Relaxed structures from a DFT study of BHI adsorbed on Mo(110)

They can include metastable forms and reference structures, such as a clean host or a free molecule. Learned potentials proposed many of the starting structures, and made any amorphous part.

A slab (BHIMo64), relaxed in rev-vdW-DF2 with the first 32 atoms held:
67
Lattice="10.9074 0 0 -3.6358 10.2836 0 0 0 22.5" pbc="T T F"
Mo 0 0 6
Mo 2.727 0 6
Mo 5.454 0 6
Mo 8.181 0 6
Mo -0.909 2.571 6
Mo 1.818 2.571 6
Mo 4.545 2.571 6
Mo 7.272 2.571 6
Mo -1.818 5.142 6
Mo 0.909 5.142 6
Mo 3.636 5.142 6
Mo 6.363 5.142 6
Mo -2.727 7.713 6
Mo 0 7.713 6
Mo 2.727 7.713 6
Mo 5.454 7.713 6
Mo 0.909 1.285 8.226
Mo 3.636 1.285 8.226
Mo 6.363 1.285 8.226
Mo 9.089 1.285 8.226
Mo 0 3.856 8.226
Mo 2.727 3.856 8.226
Mo 5.454 3.856 8.226
Mo 8.181 3.856 8.226
Mo -0.909 6.427 8.226
Mo 1.818 6.427 8.226
Mo 4.545 6.427 8.226
Mo 7.272 6.427 8.226
Mo -1.818 8.998 8.226
Mo 0.909 8.998 8.226
Mo 3.636 8.998 8.226
Mo 6.363 8.998 8.226
Mo 3.646 5.163 10.433
Mo 4.536 10.269 10.448
Mo 7.249 10.268 10.438
Mo 5.447 0.007 10.473
Mo -0.908 2.568 10.494
Mo 1.815 2.574 10.457
Mo 4.545 2.579 10.463
Mo 7.282 2.564 10.475
Mo -1.799 5.131 10.484
Mo 0.926 5.148 10.461
Mo 6.368 5.142 10.451
Mo -2.725 7.705 10.456
Mo 0.002 7.711 10.461
Mo 2.721 7.72 10.466
Mo 5.454 7.712 10.457
Mo -0.912 10.281 10.466
Mo 0.908 1.195 12.617
Mo 6.328 1.291 12.587
Mo 9.12 1.258 12.646
Mo 5.473 3.847 12.606
Mo 2.759 3.91 12.623
Mo 8.097 3.929 12.628
Mo -0.901 6.43 12.591
Mo 1.796 6.444 12.607
Mo 4.537 6.418 12.579
Mo 7.266 6.442 12.608
Mo -1.79 8.97 12.601
Mo 0.904 9.011 12.605
Mo 3.639 8.991 12.597
Mo 6.363 9.015 12.592
Mo 3.598 1.317 12.659
Mo 0.098 3.79 12.71
B 1.893 2.526 14.041
I 9.314 2.973 14.92
H 1.859 2.444 15.248

A slab (BHIMo64), relaxed in rev-vdW-DF2 with the first 32 atoms held:
67
Lattice="10.9074 0 0 -3.6358 10.2836 0 0 0 22.5" pbc="T T F"
Mo 0 0 6
Mo 2.727 0 6
Mo 5.454 0 6
Mo 8.181 0 6
Mo -0.909 2.571 6
Mo 1.818 2.571 6
Mo 4.545 2.571 6
Mo 7.272 2.571 6
Mo -1.818 5.142 6
Mo 0.909 5.142 6
Mo 3.636 5.142 6
Mo 6.363 5.142 6
Mo -2.727 7.713 6
Mo 0 7.713 6
Mo 2.727 7.713 6
Mo 5.454 7.713 6
Mo 0.909 1.285 8.226
Mo 3.636 1.285 8.226
Mo 6.363 1.285 8.226
Mo 9.089 1.285 8.226
Mo 0 3.856 8.226
Mo 2.727 3.856 8.226
Mo 5.454 3.856 8.226
Mo 8.181 3.856 8.226
Mo -0.909 6.427 8.226
Mo 1.818 6.427 8.226
Mo 4.545 6.427 8.226
Mo 7.272 6.427 8.226
Mo -1.818 8.998 8.226
Mo 0.909 8.998 8.226
Mo 3.636 8.998 8.226
Mo 6.363 8.998 8.226
Mo 7.27 2.569 10.439
Mo 2.721 0.004 10.467
Mo 8.178 0.003 10.471
Mo 10.901 0.008 10.461
Mo 1.816 2.574 10.456
Mo 4.549 2.569 10.471
Mo 9.987 2.58 10.48
Mo 0.917 5.139 10.465
Mo 3.646 5.137 10.463
Mo 6.375 5.134 10.48
Mo -1.806 5.159 10.457
Mo 0 7.713 10.472
Mo 2.733 7.708 10.467
Mo 5.457 7.712 10.456
Mo 8.176 7.719 10.464
Mo 1.805 10.266 10.45
Mo 0.893 1.292 12.607
Mo 3.606 1.289 12.592
Mo 6.345 1.26 12.636
Mo 9.095 1.291 12.62
Mo 0.047 3.853 12.603
Mo 2.745 3.855 12.608
Mo 5.458 3.863 12.623
Mo -0.895 6.448 12.583
Mo 1.827 6.428 12.597
Mo 4.557 6.414 12.608
Mo 7.254 6.471 12.602
Mo -1.82 9.008 12.598
Mo 0.907 8.995 12.599
Mo 3.65 8.97 12.592
Mo 6.356 9.014 12.607
Mo 8.219 3.912 12.68
B 7.25 2.536 14.095
H 6.576 1.585 14.593
I 8.228 3.897 15.589
